Relaxed structures: WTeS on PtTeSe

In the stack, the two sheets are strained by up to about 3% to share a cell.

The stack (Pt3S4Se3Te7W4), relaxed in r2SCAN+rVV10:
21
Lattice="6.6691 0 0 3.3345 5.7756 0 0 0 23.3825" pbc="T T F"
Te 7.779 1.925 7.011
Te 4.448 3.853 7.009
Te 7.782 5.773 7.009
Pt 0 0 8.421
Pt 3.335 1.926 8.412
Pt 6.67 3.85 8.419
Se 2.228 0.011 9.712
Se 5.551 1.925 9.72
Se 2.226 3.841 9.717
S 3.642 2.095 12.999
S 6.984 2.096 13.003
S 5.309 4.975 13.014
S 8.644 4.988 13.008
W 0.31 0.171 14.487
W 3.643 0.171 14.487
W 1.978 3.059 14.487
W 5.312 3.054 14.487
Te 3.645 2.095 16.389
Te 6.98 2.095 16.389
Te 5.312 4.983 16.39
Te 8.647 4.983 16.389
